Relaxed structures: Sc2Fe4SiGeC2

In Sc2Fe4SiGeC2, every Fe atom was replaced by Mn, Ni or Cu. Each began in the structure of Sc2Fe4SiGeC2, and the atoms and the lattice relaxed within its symmetry.

Sc2Fe4SiGeC2 (Amm2), relaxed in r2SCAN+rVV10:
{"group": "Amm2", "cell": {"a": 6.633, "b": 3.585, "c": 10.233}, "sites": [["C", "4c", 0.2486, 0, 0.9995], ["Fe", "4c", 0.183, 0, 0.836], ["Fe", "4c", 0.3052, 0, 0.1639], ["Ge", "2b", 0.5, 0, 0.7351], ["Sc", "2a", 0, 0, 0.5459], ["Sc", "2b", 0.5, 0, 0.4551], ["Si", "2a", 0, 0, 0.2653]]}

Sc2Mn4SiGeC2 (Amm2), spin-polarized, relaxed in PBEsol:
{"group": "Amm2", "cell": {"a": 6.904, "b": 3.489, "c": 10.392}, "sites": [["C", "4c", 0.248, 0, 0.9995], ["Ge", "2b", 0.5, 0, 0.744], ["Mn", "4c", 0.1845, 0, 0.8333], ["Mn", "4c", 0.305, 0, 0.166], ["Sc", "2a", 0, 0, 0.5375], ["Sc", "2b", 0.5, 0, 0.4638], ["Si", "2a", 0, 0, 0.2572]]}

Sc2Mn4SiGeC2 (Amm2), spin-polarized, relaxed in r2SCAN+rVV10:
{"group": "Amm2", "cell": {"a": 6.966, "b": 3.525, "c": 10.559}, "sites": [["C", "4c", 0.2485, 0, 0.9991], ["Ge", "2b", 0.5, 0, 0.7426], ["Mn", "4c", 0.1863, 0, 0.8341], ["Mn", "4c", 0.3028, 0, 0.1654], ["Sc", "2a", 0, 0, 0.5363], ["Sc", "2b", 0.5, 0, 0.465], ["Si", "2a", 0, 0, 0.2589]]}

Sc2Ni4SiGeC2 (Amm2), relaxed in r2SCAN:
{"group": "Amm2", "cell": {"a": 6.574, "b": 3.425, "c": 11.059}, "sites": [["C", "4c", 0.2511, 0, 0.9992], ["Ge", "2b", 0.5, 0, 0.7396], ["Ni", "4c", 0.1909, 0, 0.8392], ["Ni", "4c", 0.2961, 0, 0.1604], ["Sc", "2a", 0, 0, 0.5297], ["Sc", "2b", 0.5, 0, 0.4716], ["Si", "2a", 0, 0, 0.2617]]}

Sc2Ni4SiGeC2 (Amm2), relaxed in PBEsol:
{"group": "Amm2", "cell": {"a": 6.582, "b": 3.358, "c": 11.091}, "sites": [["C", "4c", 0.2511, 0, 0.9991], ["Ge", "2b", 0.5, 0, 0.7413], ["Ni", "4c", 0.1925, 0, 0.8396], ["Ni", "4c", 0.2944, 0, 0.1599], ["Sc", "2a", 0, 0, 0.5274], ["Sc", "2b", 0.5, 0, 0.4738], ["Si", "2a", 0, 0, 0.2602]]}

Sc2Ni4SiGeC2 (Amm2), relaxed in r2SCAN+rVV10:
{"group": "Amm2", "cell": {"a": 6.563, "b": 3.417, "c": 11.017}, "sites": [["C", "4c", 0.2512, 0, 0.9992], ["Ge", "2b", 0.5, 0, 0.7397], ["Ni", "4c", 0.1908, 0, 0.839], ["Ni", "4c", 0.2964, 0, 0.1606], ["Sc", "2a", 0, 0, 0.5302], ["Sc", "2b", 0.5, 0, 0.4711], ["Si", "2a", 0, 0, 0.2616]]}

Sc2Ni4SiGeC2 (Amm2), relaxed in HSE06:
{"group": "Amm2", "cell": {"a": 6.493, "b": 3.404, "c": 11.211}, "sites": [["C", "4c", 0.251, 0, 0.9991], ["Ge", "2b", 0.5, 0, 0.7404], ["Ni", "4c", 0.1911, 0, 0.8414], ["Ni", "4c", 0.2963, 0, 0.1583], ["Sc", "2a", 0, 0, 0.531], ["Sc", "2b", 0.5, 0, 0.4703], ["Si", "2a", 0, 0, 0.2607]]}

Sc2Cu4SiGeC2 (Amm2), unstable to distortion according to a learned potential, relaxed in PBEsol:
{"group": "Amm2", "cell": {"a": 6.74, "b": 3.224, "c": 12.034}, "sites": [["C", "4c", 0.251, 0, 0.9995], ["Cu", "4c", 0.1941, 0, 0.8443], ["Cu", "4c", 0.2915, 0, 0.1552], ["Ge", "2b", 0.5, 0, 0.7505], ["Sc", "2a", 0, 0, 0.5202], ["Sc", "2b", 0.5, 0, 0.4801], ["Si", "2a", 0, 0, 0.2513]]}

Sc2Cu4SiGeC2 (Amm2), unstable to distortion according to a learned potential, relaxed in r2SCAN+rVV10:
{"group": "Amm2", "cell": {"a": 6.769, "b": 3.275, "c": 11.931}, "sites": [["C", "4c", 0.251, 0, 0.9995], ["Cu", "4c", 0.1953, 0, 0.8425], ["Cu", "4c", 0.2897, 0, 0.1571], ["Ge", "2b", 0.5, 0, 0.7478], ["Sc", "2a", 0, 0, 0.5195], ["Sc", "2b", 0.5, 0, 0.4806], ["Si", "2a", 0, 0, 0.2539]]}

Sc2Cu4SiGeC2 (Amm2), unstable to distortion according to a learned potential, relaxed in HSE06:
{"group": "Amm2", "cell": {"a": 6.76, "b": 3.215, "c": 12.41}, "sites": [["C", "4c", 0.2507, 0, 0.9995], ["Cu", "4c", 0.1936, 0, 0.846], ["Cu", "4c", 0.292, 0, 0.1534], ["Ge", "2b", 0.5, 0, 0.7528], ["Sc", "2a", 0, 0, 0.5194], ["Sc", "2b", 0.5, 0, 0.481], ["Si", "2a", 0, 0, 0.249]]}
